Relaxed surfaces of NiAsO3 (P-31m)

Miller indices refer to the conventional cell with roughly a = 5.0 Å, c = 5.9 Å. A slab's termination, or an adsorbate's site, needn't be the most stable one. Unless it was free, the lattice is the bulk crystal's, which may come from another functional.

A (10-10) slab (12 As, 12 Ni and 36 O atoms), relaxed in r2SCAN+rVV10+U:
60
Lattice="7.6368 0 0 1.159 7.5484 0 0 0 25.4657" pbc="T T F"
O 5.71 0.373 7.018
O 6.328 3.394 7.017
O 2.471 4.147 7.018
O 3.089 7.168 7.017
Ni 4.4 3.772 7.152
Ni 1.161 7.546 7.152
As 4.81 0.713 8.395
O 0.284 1.488 8.405
O 4.117 2.281 8.405
As 7.228 3.056 8.395
As 1.571 4.487 8.395
O 4.682 5.262 8.405
O 8.515 6.055 8.405
As 3.989 6.83 8.395
O 5.669 0.474 9.844
O 6.369 3.297 9.844
O 2.43 4.249 9.844
O 3.13 7.071 9.844
Ni 4.4 3.772 9.877
Ni 1.161 7.546 9.877
O 0.367 1.39 11.328
Ni 6.017 1.887 11.293
O 4.031 2.382 11.329
O 4.765 5.164 11.328
Ni 2.778 5.661 11.293
O 8.429 6.156 11.329
O 5.691 0.461 12.733
As 1.272 1.095 12.733
As 3.125 2.68 12.733
O 6.344 3.313 12.733
O 2.452 4.236 12.733
As 5.67 4.869 12.733
As 7.523 6.454 12.733
O 3.105 7.087 12.733
O 0.367 1.392 14.137
O 4.031 2.384 14.137
O 4.765 5.167 14.137
O 8.429 6.158 14.137
Ni 6.017 1.887 14.173
Ni 2.778 5.661 14.173
Ni 7.635 0.002 15.589
O 5.665 0.477 15.622
O 6.366 3.3 15.622
Ni 4.396 3.776 15.589
O 2.427 4.251 15.622
O 3.127 7.074 15.622
As 4.807 0.718 17.071
O 0.281 1.493 17.061
O 4.114 2.286 17.06
As 7.225 3.061 17.071
As 1.568 4.492 17.071
O 4.679 5.268 17.061
O 8.512 6.06 17.061
As 3.986 6.835 17.071
Ni 7.635 0.003 18.313
Ni 4.396 3.777 18.313
O 5.706 0.38 18.448
O 6.325 3.401 18.448
O 2.467 4.154 18.448
O 3.086 7.175 18.448

A (10-10) slab (20 As, 20 Ni and 60 O atoms), relaxed in r2SCAN+rVV10+U with the first 32 atoms held:
100
Lattice="7.6368 0 0 1.159 7.5484 0 0 0 34.0799" pbc="T T F"
O 0.37 1.387 14.138
O 4.028 2.387 14.138
O 4.768 5.161 14.138
O 8.426 6.162 14.138
Ni 6.017 1.887 14.169
Ni 2.778 5.661 14.169
Ni 0 0 15.604
O 5.647 0.5 15.635
O 6.388 3.274 15.635
Ni 4.398 3.774 15.604
O 2.408 4.275 15.635
O 3.149 7.048 15.635
As 4.743 0.794 17.04
O 0.336 1.427 17.04
O 4.062 2.347 17.04
As 7.292 2.981 17.04
As 1.504 4.568 17.04
O 4.734 5.201 17.04
O 8.46 6.121 17.04
As 4.053 6.755 17.04
O 5.647 0.5 18.445
O 6.388 3.274 18.445
O 2.408 4.275 18.445
O 3.149 7.048 18.445
Ni 0 0 18.476
Ni 4.398 3.774 18.476
O 0.37 1.387 19.942
Ni 6.017 1.887 19.911
O 4.028 2.387 19.942
O 4.768 5.161 19.942
Ni 2.778 5.661 19.911
O 8.426 6.162 19.942
O 5.712 0.376 7.016
O 6.33 3.397 7.016
O 2.473 4.15 7.016
O 3.092 7.171 7.016
Ni 0.004 0 7.151
Ni 4.402 3.774 7.151
As 4.812 0.715 8.393
O 0.285 1.49 8.404
O 4.119 2.283 8.404
As 7.229 3.058 8.394
As 1.573 4.489 8.393
O 4.683 5.265 8.404
O 8.517 6.057 8.404
As 3.991 6.833 8.394
O 5.67 0.475 9.842
O 6.371 3.299 9.842
O 2.431 4.25 9.842
O 3.132 7.073 9.842
Ni 0.003 -0.001 9.875
Ni 4.401 3.774 9.875
O 0.368 1.39 11.328
Ni 6.018 1.887 11.292
O 4.032 2.384 11.328
O 4.765 5.164 11.328
Ni 2.78 5.662 11.292
O 8.43 6.158 11.328
O 5.689 0.462 12.732
As 1.274 1.094 12.733
As 3.125 2.68 12.732
O 6.347 3.312 12.732
O 2.45 4.236 12.732
As 5.672 4.868 12.733
As 7.523 6.455 12.732
O 3.108 7.086 12.732
O 5.688 0.462 21.348
As 1.273 1.094 21.348
As 3.124 2.68 21.347
O 6.346 3.312 21.348
O 2.449 4.236 21.348
As 5.67 4.868 21.348
As 7.522 6.454 21.347
O 3.107 7.086 21.348
O 0.366 1.39 22.752
Ni 6.016 1.887 22.788
O 4.03 2.384 22.752
O 4.764 5.164 22.752
Ni 2.777 5.661 22.788
O 8.428 6.159 22.752
Ni 7.634 0.001 24.204
O 5.664 0.476 24.238
O 6.365 3.299 24.238
Ni 4.395 3.775 24.204
O 2.425 4.25 24.238
O 3.126 7.073 24.238
As 4.805 0.716 25.686
O 0.279 1.491 25.676
O 4.113 2.284 25.676
As 7.223 3.059 25.687
As 1.566 4.49 25.686
O 4.677 5.265 25.676
O 8.511 6.058 25.676
As 3.984 6.833 25.687
Ni 7.633 0 26.929
Ni 4.394 3.774 26.929
O 5.704 0.377 27.064
O 6.323 3.398 27.064
O 2.465 4.151 27.064
O 3.084 7.173 27.064
